Relaxed structures from a DFT study of the reaction PH2* → PH* + H* (decomposition of an adsorbed fragment; the group's H moves to a surface Si atom that is two bonds from its site, and its P atom bonds to a surface Si atom that is bonded to its site) at the two atoms of one dimer (Si-PH2 and Si-H) on otherwise clean Si(001)-2×1, with one Ge atom just under the site

They can include metastable forms and reference structures, such as a clean host or a free molecule. Learned potentials proposed many of the starting structures, and made any amorphous part.

A slab (GeH35PSi111), relaxed in r2SCAN+rVV10 with the first 64 atoms held:
148
Lattice="15.3748 0 0 0 15.3748 0 0 0 25" pbc="T T F"
H 1.922 0.789 6
H 5.766 0.789 6
H 9.609 0.789 6
H 13.453 0.789 6
H 1.922 3.055 6
H 5.766 3.055 6
H 9.609 3.055 6
H 13.453 3.055 6
H 1.922 4.633 6
H 5.766 4.633 6
H 9.609 4.633 6
H 13.453 4.633 6
H 1.922 6.899 6
H 5.766 6.899 6
H 9.609 6.899 6
H 13.453 6.899 6
H 1.922 8.476 6
H 5.766 8.476 6
H 9.609 8.476 6
H 13.453 8.476 6
H 1.922 10.742 6
H 5.766 10.742 6
H 9.609 10.742 6
H 13.453 10.742 6
H 1.922 12.32 6
H 5.766 12.32 6
H 9.609 12.32 6
H 13.453 12.32 6
H 1.922 14.586 6
H 5.766 14.586 6
H 9.609 14.586 6
H 13.453 14.586 6
Si 1.922 1.922 6.968
Si 5.766 1.922 6.968
Si 9.609 1.922 6.968
Si 13.453 1.922 6.968
Si 1.922 5.766 6.968
Si 5.766 5.766 6.968
Si 9.609 5.766 6.968
Si 13.453 5.766 6.968
Si 1.922 9.609 6.968
Si 5.766 9.609 6.968
Si 9.609 9.609 6.968
Si 13.453 9.609 6.968
Si 1.922 13.453 6.968
Si 5.766 13.453 6.968
Si 9.609 13.453 6.968
Si 13.453 13.453 6.968
Si 0 1.922 8.327
Si 3.844 1.922 8.327
Si 7.687 1.922 8.327
Si 11.531 1.922 8.327
Si 0 5.766 8.327
Si 3.844 5.766 8.327
Si 7.687 5.766 8.327
Si 11.531 5.766 8.327
Si 0 9.609 8.327
Si 3.844 9.609 8.327
Si 7.687 9.609 8.327
Si 11.531 9.609 8.327
Si 0 13.453 8.327
Si 3.844 13.453 8.327
Si 7.687 13.453 8.327
Si 11.531 13.453 8.327
Si 15.341 -0.001 9.691
Si 3.873 3.845 9.698
Si 7.641 3.848 9.702
Si 15.312 3.845 9.679
Si 11.533 3.854 9.7
Si 3.885 7.68 9.66
Si 7.661 7.681 9.672
Si 11.599 7.67 9.67
Si 15.355 7.685 9.684
Si 3.873 11.54 9.678
Si 7.653 11.537 9.684
Si 11.591 11.546 9.654
Si 15.338 11.534 9.671
Si 3.902 15.371 9.687
Si 7.657 15.371 9.696
Si 11.537 15.366 9.719
Si 1.941 0 10.94
Si 1.891 3.841 10.938
Si 9.639 7.635 10.906
Si 1.948 7.686 10.939
Si 1.91 11.531 10.939
Si 9.645 11.577 10.9
Si 9.581 3.875 11.004
Si 9.577 15.35 11.03
Si 13.425 3.852 11.136
Si 5.76 7.666 11.093
Si 13.478 7.679 11.136
Si 13.46 11.536 11.113
Si 5.749 11.559 11.126
Si 13.45 15.372 11.148
Si 5.756 3.845 11.172
Si 5.782 15.366 11.158
Si 9.742 9.609 12.076
Si 1.913 1.922 12.269
Si 9.557 1.938 12.309
Si 1.9 5.763 12.263
Si 1.949 9.609 12.265
Si 1.921 13.452 12.265
Si 9.565 5.805 12.353
Si 5.735 9.599 12.442
Si 9.545 13.395 12.372
Si 13.453 1.928 12.541
Si 13.505 9.618 12.508
Si 13.464 13.439 12.545
Si 5.766 1.91 12.571
Si 5.733 5.793 12.561
Si 13.438 5.766 12.56
Si 5.782 13.448 12.595
Si 7.874 9.616 13.387
Si 11.463 9.608 13.685
Si 3.728 1.812 13.804
Si 7.783 1.871 13.844
Si 0.098 2.031 13.804
Si 11.424 1.97 13.788
Si 0.093 5.656 13.806
Si 11.403 5.794 13.813
Si 3.709 5.879 13.796
Si 3.769 9.501 13.799
Si 0.132 9.718 13.789
Si 0.112 13.334 13.804
Si 11.444 13.386 13.817
Si 3.732 13.566 13.8
Ge 7.727 5.875 13.959
Si 7.765 13.398 13.959
Si 2.844 3.843 14.536
Si 0.994 7.684 14.532
Si 2.869 11.529 14.53
Si 0.977 15.373 14.535
Si 10.484 15.36 14.576
Si 10.744 11.451 14.918
Si 10.745 3.866 14.98
Si 10.809 7.764 14.978
Si 8.418 8.026 14.981
Si 8.362 11.258 14.953
Si 8.352 3.821 15.068
Si 8.279 15.356 15.213
Si 3.198 0 15.262
Si 0.62 3.843 15.264
Si 3.218 7.691 15.261
Si 0.646 11.52 15.262
H 6.457 9.61 16.258
H 11.36 7.831 16.363
H 7.881 3.778 16.482
P 7.835 9.642 16.639

A slab (GeH35PSi111), relaxed in r2SCAN+rVV10 with the first 64 atoms held:
148
Lattice="15.3748 0 0 0 15.3748 0 0 0 25" pbc="T T F"
H 1.922 0.789 6
H 5.766 0.789 6
H 9.609 0.789 6
H 13.453 0.789 6
H 1.922 3.055 6
H 5.766 3.055 6
H 9.609 3.055 6
H 13.453 3.055 6
H 1.922 4.633 6
H 5.766 4.633 6
H 9.609 4.633 6
H 13.453 4.633 6
H 1.922 6.899 6
H 5.766 6.899 6
H 9.609 6.899 6
H 13.453 6.899 6
H 1.922 8.476 6
H 5.766 8.476 6
H 9.609 8.476 6
H 13.453 8.476 6
H 1.922 10.742 6
H 5.766 10.742 6
H 9.609 10.742 6
H 13.453 10.742 6
H 1.922 12.32 6
H 5.766 12.32 6
H 9.609 12.32 6
H 13.453 12.32 6
H 1.922 14.586 6
H 5.766 14.586 6
H 9.609 14.586 6
H 13.453 14.586 6
Si 1.922 1.922 6.968
Si 5.766 1.922 6.968
Si 9.609 1.922 6.968
Si 13.453 1.922 6.968
Si 1.922 5.766 6.968
Si 5.766 5.766 6.968
Si 9.609 5.766 6.968
Si 13.453 5.766 6.968
Si 1.922 9.609 6.968
Si 5.766 9.609 6.968
Si 9.609 9.609 6.968
Si 13.453 9.609 6.968
Si 1.922 13.453 6.968
Si 5.766 13.453 6.968
Si 9.609 13.453 6.968
Si 13.453 13.453 6.968
Si 0 1.922 8.327
Si 3.844 1.922 8.327
Si 7.687 1.922 8.327
Si 11.531 1.922 8.327
Si 0 5.766 8.327
Si 3.844 5.766 8.327
Si 7.687 5.766 8.327
Si 11.531 5.766 8.327
Si 0 9.609 8.327
Si 3.844 9.609 8.327
Si 7.687 9.609 8.327
Si 11.531 9.609 8.327
Si 0 13.453 8.327
Si 3.844 13.453 8.327
Si 7.687 13.453 8.327
Si 11.531 13.453 8.327
Si 3.907 0.004 9.691
Si 7.669 0.004 9.698
Si 11.56 0.011 9.711
Si 15.342 0.001 9.693
Si 3.853 3.834 9.672
Si 7.634 3.842 9.675
Si 11.581 3.825 9.66
Si 15.322 3.839 9.676
Si 3.894 7.699 9.664
Si 7.668 7.691 9.674
Si 11.616 7.705 9.659
Si 15.364 7.691 9.682
Si 3.869 11.526 9.698
Si 7.631 11.525 9.699
Si 11.522 11.521 9.708
Si 15.307 11.531 9.684
Si 1.895 3.841 10.941
Si 9.618 3.795 10.888
Si 1.954 7.691 10.94
Si 9.66 7.733 10.887
Si 1.889 11.532 10.942
Si 1.944 15.373 10.94
Si 9.604 0.031 11.012
Si 9.56 11.494 11.011
Si 5.729 3.82 11.109
Si 13.445 3.829 11.13
Si 5.77 7.72 11.105
Si 13.489 7.694 11.131
Si 13.416 11.534 11.145
Si 5.797 0.008 11.161
Si 13.459 0.005 11.161
Si 5.751 11.517 11.171
Si 9.772 5.764 12.053
Si 1.911 1.919 12.268
Si 1.941 5.766 12.263
Si 1.917 9.611 12.27
Si 9.585 13.449 12.3
Si 1.918 13.453 12.271
Si 9.582 1.975 12.358
Si 5.699 5.772 12.425
Si 9.542 9.55 12.356
Si 13.502 5.761 12.51
Si 5.768 1.94 12.581
Si 13.427 1.929 12.576
Si 5.782 9.587 12.599
Si 13.453 9.61 12.55
Si 5.762 13.454 12.565
Si 13.437 13.451 12.567
Ge 7.865 5.782 13.373
Si 11.458 5.757 13.684
Si 3.726 1.813 13.801
Si 11.39 1.903 13.848
Si 0.097 2.032 13.806
Si 0.127 5.658 13.791
Si 3.754 5.876 13.802
Si 3.731 9.498 13.805
Si 11.422 9.544 13.808
Si 0.104 9.718 13.81
Si 0.101 13.347 13.806
Si 7.779 13.356 13.836
Si 11.403 13.548 13.828
Si 3.731 13.56 13.81
Si 7.749 2.08 13.94
Si 7.774 9.553 13.96
Si 0.985 0.003 14.541
Si 2.858 3.847 14.53
Si 0.997 7.689 14.537
Si 2.854 11.528 14.546
Si 8.667 0.018 14.597
Si 10.482 11.533 14.574
Si 10.834 3.902 14.977
Si 8.447 4.161 14.99
Si 8.398 7.425 14.987
Si 10.789 7.6 14.978
Si 10.885 0.024 15.22
Si 3.209 0.002 15.267
Si 0.637 3.849 15.258
Si 3.221 7.686 15.267
Si 0.628 11.534 15.265
Si 8.276 11.504 15.252
H 6.486 5.769 16.279
H 11.366 4.005 16.367
H 11.357 7.546 16.357
P 7.864 5.779 16.656

A slab (GeH35PSi111), relaxed in r2SCAN+rVV10 with the first 64 atoms held:
148
Lattice="15.3748 0 0 0 15.3748 0 0 0 25" pbc="T T F"
H 1.922 0.789 6
H 5.766 0.789 6
H 9.609 0.789 6
H 13.453 0.789 6
H 1.922 3.055 6
H 5.766 3.055 6
H 9.609 3.055 6
H 13.453 3.055 6
H 1.922 4.633 6
H 5.766 4.633 6
H 9.609 4.633 6
H 13.453 4.633 6
H 1.922 6.899 6
H 5.766 6.899 6
H 9.609 6.899 6
H 13.453 6.899 6
H 1.922 8.476 6
H 5.766 8.476 6
H 9.609 8.476 6
H 13.453 8.476 6
H 1.922 10.742 6
H 5.766 10.742 6
H 9.609 10.742 6
H 13.453 10.742 6
H 1.922 12.32 6
H 5.766 12.32 6
H 9.609 12.32 6
H 13.453 12.32 6
H 1.922 14.586 6
H 5.766 14.586 6
H 9.609 14.586 6
H 13.453 14.586 6
Si 1.922 1.922 6.968
Si 5.766 1.922 6.968
Si 9.609 1.922 6.968
Si 13.453 1.922 6.968
Si 1.922 5.766 6.968
Si 5.766 5.766 6.968
Si 9.609 5.766 6.968
Si 13.453 5.766 6.968
Si 1.922 9.609 6.968
Si 5.766 9.609 6.968
Si 9.609 9.609 6.968
Si 13.453 9.609 6.968
Si 1.922 13.453 6.968
Si 5.766 13.453 6.968
Si 9.609 13.453 6.968
Si 13.453 13.453 6.968
Si 0 1.922 8.327
Si 3.844 1.922 8.327
Si 7.687 1.922 8.327
Si 11.531 1.922 8.327
Si 0 5.766 8.327
Si 3.844 5.766 8.327
Si 7.687 5.766 8.327
Si 11.531 5.766 8.327
Si 0 9.609 8.327
Si 3.844 9.609 8.327
Si 7.687 9.609 8.327
Si 11.531 9.609 8.327
Si 0 13.453 8.327
Si 3.844 13.453 8.327
Si 7.687 13.453 8.327
Si 11.531 13.453 8.327
Si 15.344 0.002 9.692
Si 3.867 3.847 9.699
Si 7.638 3.849 9.701
Si 15.306 3.845 9.682
Si 11.531 3.851 9.705
Si 3.886 7.679 9.662
Si 7.656 7.683 9.667
Si 11.599 7.671 9.669
Si 15.357 7.683 9.68
Si 3.861 11.539 9.672
Si 7.635 11.536 9.673
Si 11.582 11.549 9.657
Si 15.334 11.537 9.669
Si 3.908 15.372 9.687
Si 7.684 15.363 9.712
Si 11.557 15.363 9.721
Si 1.947 0.007 10.938
Si 1.886 3.843 10.942
Si 9.633 7.606 10.895
Si 1.947 7.683 10.938
Si 1.904 11.532 10.939
Si 9.62 11.565 10.887
Si 9.572 3.868 11.005
Si 13.424 3.852 11.146
Si 5.761 7.656 11.096
Si 13.483 7.665 11.13
Si 5.736 11.549 11.116
Si 13.455 11.55 11.112
Si 9.618 15.344 11.056
Si 5.796 0.001 11.155
Si 13.463 0.023 11.161
Si 5.752 3.856 11.165
Si 9.704 9.59 12.044
Si 1.917 1.923 12.275
Si 9.63 1.937 12.328
Si 1.901 5.765 12.271
Si 1.943 9.608 12.26
Si 1.921 13.457 12.257
Si 9.588 5.797 12.361
Si 5.717 9.594 12.439
Si 9.565 13.354 12.401
Si 13.526 9.618 12.475
Si 13.484 13.455 12.544
Si 5.767 1.924 12.564
Si 13.425 1.945 12.578
Si 5.751 5.79 12.577
Si 13.417 5.767 12.569
Si 5.747 13.445 12.57
Si 7.854 9.591 13.388
Si 11.476 9.573 13.619
Si 3.734 1.82 13.807
Si 0.094 2.04 13.806
Si 7.794 2.002 13.818
Si 0.082 5.655 13.805
Si 11.393 5.719 13.836
Si 3.717 5.88 13.796
Si 3.757 9.496 13.802
Si 0.132 9.715 13.788
Si 0.125 13.348 13.805
Si 3.719 13.569 13.804
Si 11.407 2.066 13.851
Si 7.705 13.317 13.95
Si 11.498 13.544 13.874
Ge 7.757 5.843 13.971
Si 0.986 0.016 14.54
Si 2.849 3.85 14.542
Si 0.988 7.676 14.532
Si 2.86 11.527 14.526
Si 10.669 11.517 14.565
Si 8.626 15.354 14.613
Si 10.828 7.747 14.949
Si 10.863 0.08 15.042
Si 8.441 8.008 14.971
Si 8.348 11.227 14.96
Si 8.549 3.857 15.119
Si 3.21 0.008 15.269
Si 0.625 3.848 15.264
Si 10.954 3.896 15.293
Si 3.213 7.688 15.264
Si 0.639 11.524 15.258
H 11.373 7.884 16.332
H 6.542 9.622 16.354
H 7.884 3.766 16.452
P 7.937 9.619 16.665

A slab (GeH35PSi111), relaxed in r2SCAN+rVV10 with the first 64 atoms held:
148
Lattice="15.3748 0 0 0 15.3748 0 0 0 25" pbc="T T F"
H 1.922 0.789 6
H 5.766 0.789 6
H 9.609 0.789 6
H 13.453 0.789 6
H 1.922 3.055 6
H 5.766 3.055 6
H 9.609 3.055 6
H 13.453 3.055 6
H 1.922 4.633 6
H 5.766 4.633 6
H 9.609 4.633 6
H 13.453 4.633 6
H 1.922 6.899 6
H 5.766 6.899 6
H 9.609 6.899 6
H 13.453 6.899 6
H 1.922 8.476 6
H 5.766 8.476 6
H 9.609 8.476 6
H 13.453 8.476 6
H 1.922 10.742 6
H 5.766 10.742 6
H 9.609 10.742 6
H 13.453 10.742 6
H 1.922 12.32 6
H 5.766 12.32 6
H 9.609 12.32 6
H 13.453 12.32 6
H 1.922 14.586 6
H 5.766 14.586 6
H 9.609 14.586 6
H 13.453 14.586 6
Si 1.922 1.922 6.968
Si 5.766 1.922 6.968
Si 9.609 1.922 6.968
Si 13.453 1.922 6.968
Si 1.922 5.766 6.968
Si 5.766 5.766 6.968
Si 9.609 5.766 6.968
Si 13.453 5.766 6.968
Si 1.922 9.609 6.968
Si 5.766 9.609 6.968
Si 9.609 9.609 6.968
Si 13.453 9.609 6.968
Si 1.922 13.453 6.968
Si 5.766 13.453 6.968
Si 9.609 13.453 6.968
Si 13.453 13.453 6.968
Si 0 1.922 8.327
Si 3.844 1.922 8.327
Si 7.687 1.922 8.327
Si 11.531 1.922 8.327
Si 0 5.766 8.327
Si 3.844 5.766 8.327
Si 7.687 5.766 8.327
Si 11.531 5.766 8.327
Si 0 9.609 8.327
Si 3.844 9.609 8.327
Si 7.687 9.609 8.327
Si 11.531 9.609 8.327
Si 0 13.453 8.327
Si 3.844 13.453 8.327
Si 7.687 13.453 8.327
Si 11.531 13.453 8.327
Si 3.908 0.003 9.692
Si 7.668 0.004 9.699
Si 11.559 0.011 9.711
Si 15.343 0.001 9.692
Si 3.852 3.834 9.671
Si 7.635 3.843 9.676
Si 11.58 3.825 9.66
Si 15.323 3.84 9.676
Si 3.893 7.699 9.665
Si 7.668 7.691 9.676
Si 11.614 7.704 9.66
Si 15.365 7.691 9.682
Si 3.87 11.527 9.699
Si 7.631 11.525 9.701
Si 11.521 11.521 9.708
Si 15.307 11.532 9.682
Si 1.944 0 10.94
Si 1.896 3.843 10.942
Si 9.618 3.797 10.893
Si 1.955 7.691 10.942
Si 9.659 7.731 10.892
Si 1.888 11.533 10.939
Si 9.603 0.03 11.013
Si 9.559 11.493 11.014
Si 5.727 3.818 11.108
Si 13.445 3.829 11.129
Si 5.768 7.721 11.105
Si 13.49 7.694 11.129
Si 13.416 11.536 11.142
Si 5.797 0.007 11.164
Si 13.46 0.006 11.157
Si 5.751 11.517 11.174
Si 9.774 5.763 12.065
Si 1.913 1.92 12.268
Si 1.945 5.767 12.266
Si 1.915 9.613 12.268
Si 9.584 13.449 12.301
Si 1.912 13.454 12.268
Si 9.582 1.973 12.36
Si 5.693 5.772 12.423
Si 9.542 9.549 12.36
Si 13.508 5.761 12.508
Si 13.456 9.611 12.544
Si 5.767 1.94 12.582
Si 13.43 1.928 12.573
Si 5.781 9.588 12.601
Si 5.762 13.453 12.57
Si 13.437 13.452 12.563
Ge 7.858 5.78 13.368
Si 11.467 5.757 13.689
Si 3.725 1.814 13.802
Si 11.396 1.898 13.846
Si 0.098 2.034 13.805
Si 0.13 5.657 13.791
Si 3.757 5.877 13.809
Si 3.727 9.5 13.805
Si 11.43 9.545 13.804
Si 0.103 9.719 13.807
Si 0.097 13.348 13.806
Si 7.78 13.354 13.842
Si 11.405 13.55 13.825
Si 3.725 13.561 13.807
Si 7.748 2.082 13.941
Si 7.772 9.547 13.963
Si 0.982 0.004 14.539
Si 2.86 3.849 14.536
Si 0.997 7.69 14.533
Si 2.843 11.53 14.541
Si 8.67 0.019 14.595
Si 10.496 11.534 14.573
Si 10.852 3.897 14.977
Si 8.466 4.157 14.991
Si 8.41 7.425 14.987
Si 10.801 7.602 14.98
Si 10.889 0.022 15.222
Si 3.206 0.002 15.266
Si 0.636 3.85 15.261
Si 3.219 7.689 15.267
Si 0.619 11.534 15.265
Si 8.293 11.499 15.25
H 11.377 3.995 16.371
P 7.594 5.769 16.443
H 11.36 7.555 16.362
H 8.469 5.774 17.567

A slab (GeH35PSi111), relaxed in r2SCAN+rVV10 with the first 64 atoms held:
148
Lattice="15.3748 0 0 0 15.3748 0 0 0 25" pbc="T T F"
H 1.922 0.789 6
H 5.766 0.789 6
H 9.609 0.789 6
H 13.453 0.789 6
H 1.922 3.055 6
H 5.766 3.055 6
H 9.609 3.055 6
H 13.453 3.055 6
H 1.922 4.633 6
H 5.766 4.633 6
H 9.609 4.633 6
H 13.453 4.633 6
H 1.922 6.899 6
H 5.766 6.899 6
H 9.609 6.899 6
H 13.453 6.899 6
H 1.922 8.476 6
H 5.766 8.476 6
H 9.609 8.476 6
H 13.453 8.476 6
H 1.922 10.742 6
H 5.766 10.742 6
H 9.609 10.742 6
H 13.453 10.742 6
H 1.922 12.32 6
H 5.766 12.32 6
H 9.609 12.32 6
H 13.453 12.32 6
H 1.922 14.586 6
H 5.766 14.586 6
H 9.609 14.586 6
H 13.453 14.586 6
Si 1.922 1.922 6.968
Si 5.766 1.922 6.968
Si 9.609 1.922 6.968
Si 13.453 1.922 6.968
Si 1.922 5.766 6.968
Si 5.766 5.766 6.968
Si 9.609 5.766 6.968
Si 13.453 5.766 6.968
Si 1.922 9.609 6.968
Si 5.766 9.609 6.968
Si 9.609 9.609 6.968
Si 13.453 9.609 6.968
Si 1.922 13.453 6.968
Si 5.766 13.453 6.968
Si 9.609 13.453 6.968
Si 13.453 13.453 6.968
Si 0 1.922 8.327
Si 3.844 1.922 8.327
Si 7.687 1.922 8.327
Si 11.531 1.922 8.327
Si 0 5.766 8.327
Si 3.844 5.766 8.327
Si 7.687 5.766 8.327
Si 11.531 5.766 8.327
Si 0 9.609 8.327
Si 3.844 9.609 8.327
Si 7.687 9.609 8.327
Si 11.531 9.609 8.327
Si 0 13.453 8.327
Si 3.844 13.453 8.327
Si 7.687 13.453 8.327
Si 11.531 13.453 8.327
Si 3.907 0.003 9.692
Si 7.668 0.004 9.699
Si 11.559 0.01 9.711
Si 15.342 0.001 9.693
Si 3.854 3.834 9.672
Si 7.634 3.842 9.676
Si 11.58 3.825 9.66
Si 15.322 3.839 9.676
Si 3.895 7.699 9.665
Si 7.667 7.692 9.675
Si 11.616 7.704 9.659
Si 15.364 7.691 9.682
Si 3.869 11.527 9.699
Si 7.63 11.525 9.7
Si 11.522 11.521 9.708
Si 15.306 11.531 9.683
Si 1.944 -0.001 10.94
Si 1.896 3.842 10.941
Si 9.618 3.796 10.89
Si 1.955 7.691 10.941
Si 9.66 7.732 10.888
Si 1.888 11.533 10.941
Si 9.603 0.03 11.012
Si 9.56 11.495 11.012
Si 5.729 3.82 11.11
Si 13.445 3.829 11.13
Si 5.77 7.72 11.107
Si 13.489 7.693 11.13
Si 13.416 11.534 11.143
Si 5.797 0.007 11.163
Si 13.459 0.007 11.159
Si 5.75 11.518 11.173
Si 9.771 5.764 12.056
Si 1.911 1.92 12.268
Si 1.941 5.767 12.265
Si 1.915 9.611 12.269
Si 9.583 13.45 12.302
Si 1.913 13.454 12.27
Si 9.581 1.974 12.358
Si 5.699 5.772 12.428
Si 9.543 9.55 12.356
Si 13.501 5.761 12.51
Si 13.454 9.609 12.547
Si 5.767 1.939 12.582
Si 13.427 1.929 12.575
Si 5.781 9.589 12.602
Si 5.761 13.453 12.569
Si 13.437 13.451 12.564
Ge 7.865 5.781 13.376
Si 11.459 5.757 13.686
Si 3.725 1.813 13.801
Si 11.39 1.903 13.847
Si 0.097 2.032 13.805
Si 0.126 5.657 13.792
Si 3.754 5.877 13.804
Si 3.728 9.501 13.805
Si 11.425 9.542 13.805
Si 0.103 9.716 13.808
Si 0.097 13.346 13.807
Si 7.779 13.355 13.841
Si 11.406 13.549 13.826
Si 3.726 13.562 13.809
Si 7.75 2.079 13.939
Si 7.777 9.553 13.96
Si 0.981 0.002 14.541
Si 2.857 3.848 14.531
Si 0.995 7.687 14.537
Si 2.846 11.531 14.544
Si 8.669 0.016 14.599
Si 10.494 11.534 14.573
Si 10.835 3.901 14.978
Si 8.447 4.157 14.992
Si 8.398 7.426 14.99
Si 10.791 7.6 14.979
Si 10.888 0.023 15.22
Si 3.206 0.003 15.268
Si 0.636 3.848 15.259
Si 3.219 7.689 15.266
Si 0.621 11.532 15.265
Si 8.29 11.501 15.251
H 6.491 5.771 16.294
H 11.368 4.003 16.368
H 11.358 7.549 16.358
P 7.873 5.778 16.658

A slab (GeH35PSi111), relaxed in r2SCAN+rVV10 with the first 64 atoms held:
148
Lattice="15.3748 0 0 0 15.3748 0 0 0 25" pbc="T T F"
H 1.922 0.789 6
H 5.766 0.789 6
H 9.609 0.789 6
H 13.453 0.789 6
H 1.922 3.055 6
H 5.766 3.055 6
H 9.609 3.055 6
H 13.453 3.055 6
H 1.922 4.633 6
H 5.766 4.633 6
H 9.609 4.633 6
H 13.453 4.633 6
H 1.922 6.899 6
H 5.766 6.899 6
H 9.609 6.899 6
H 13.453 6.899 6
H 1.922 8.476 6
H 5.766 8.476 6
H 9.609 8.476 6
H 13.453 8.476 6
H 1.922 10.742 6
H 5.766 10.742 6
H 9.609 10.742 6
H 13.453 10.742 6
H 1.922 12.32 6
H 5.766 12.32 6
H 9.609 12.32 6
H 13.453 12.32 6
H 1.922 14.586 6
H 5.766 14.586 6
H 9.609 14.586 6
H 13.453 14.586 6
Si 1.922 1.922 6.968
Si 5.766 1.922 6.968
Si 9.609 1.922 6.968
Si 13.453 1.922 6.968
Si 1.922 5.766 6.968
Si 5.766 5.766 6.968
Si 9.609 5.766 6.968
Si 13.453 5.766 6.968
Si 1.922 9.609 6.968
Si 5.766 9.609 6.968
Si 9.609 9.609 6.968
Si 13.453 9.609 6.968
Si 1.922 13.453 6.968
Si 5.766 13.453 6.968
Si 9.609 13.453 6.968
Si 13.453 13.453 6.968
Si 0 1.922 8.327
Si 3.844 1.922 8.327
Si 7.687 1.922 8.327
Si 11.531 1.922 8.327
Si 0 5.766 8.327
Si 3.844 5.766 8.327
Si 7.687 5.766 8.327
Si 11.531 5.766 8.327
Si 0 9.609 8.327
Si 3.844 9.609 8.327
Si 7.687 9.609 8.327
Si 11.531 9.609 8.327
Si 0 13.453 8.327
Si 3.844 13.453 8.327
Si 7.687 13.453 8.327
Si 11.531 13.453 8.327
Si 15.343 -0.001 9.692
Si 3.865 3.846 9.696
Si 15.304 3.844 9.684
Si 7.63 3.85 9.701
Si 11.522 3.852 9.707
Si 3.895 7.679 9.667
Si 7.667 7.682 9.675
Si 11.614 7.673 9.661
Si 15.363 7.685 9.682
Si 3.859 11.539 9.675
Si 7.636 11.534 9.674
Si 11.58 11.548 9.661
Si 15.324 11.536 9.676
Si 3.908 15.373 9.691
Si 7.669 15.372 9.698
Si 11.561 15.365 9.71
Si 1.945 0.001 10.94
Si 1.886 3.841 10.94
Si 9.657 7.645 10.89
Si 1.954 7.686 10.94
Si 1.899 11.532 10.941
Si 9.616 11.575 10.891
Si 9.561 3.876 11.011
Si 9.606 15.348 11.009
Si 13.414 3.842 11.146
Si 5.772 7.663 11.109
Si 13.488 7.682 11.131
Si 13.447 11.546 11.128
Si 5.737 11.55 11.115
Si 5.745 3.852 11.168
Si 5.798 15.372 11.162
Si 13.461 15.367 11.157
Si 9.745 9.609 12.072
Si 1.915 1.921 12.27
Si 9.588 1.924 12.305
Si 1.903 5.764 12.266
Si 9.555 5.822 12.346
Si 1.948 9.609 12.267
Si 9.584 13.403 12.349
Si 1.913 13.455 12.267
Si 5.74 9.604 12.451
Si 13.502 9.616 12.508
Si 5.765 1.923 12.573
Si 13.439 1.921 12.56
Si 5.743 5.784 12.58
Si 13.447 5.768 12.553
Si 5.766 13.439 12.576
Si 13.429 13.445 12.574
Si 7.884 9.603 13.393
Si 11.457 9.619 13.683
Si 3.728 1.816 13.811
Si 11.414 1.82 13.826
Si 0.098 2.025 13.805
Si 7.785 2.017 13.849
Si 0.097 5.656 13.81
Si 11.417 5.833 13.811
Si 3.711 5.876 13.802
Si 3.768 9.501 13.803
Si 0.128 9.716 13.791
Si 0.099 13.341 13.804
Si 11.39 13.473 13.842
Si 3.727 13.564 13.8
Si 7.749 13.303 13.924
Ge 7.749 5.822 13.981
Si 2.839 3.844 14.544
Si 0.994 7.686 14.536
Si 2.864 11.527 14.53
Si 0.983 15.37 14.54
Si 10.497 3.83 14.576
Si 8.677 15.354 14.594
Si 10.788 7.784 14.984
Si 8.397 8.003 14.99
Si 8.44 11.221 14.96
Si 10.828 11.475 14.971
Si 10.896 15.347 15.223
Si 3.207 -0.001 15.267
Si 0.615 3.839 15.265
Si 8.303 3.836 15.305
Si 3.219 7.69 15.264
Si 0.642 11.524 15.256
H 6.469 9.638 16.255
H 11.358 7.833 16.361
H 11.348 11.38 16.367
P 7.843 9.641 16.647
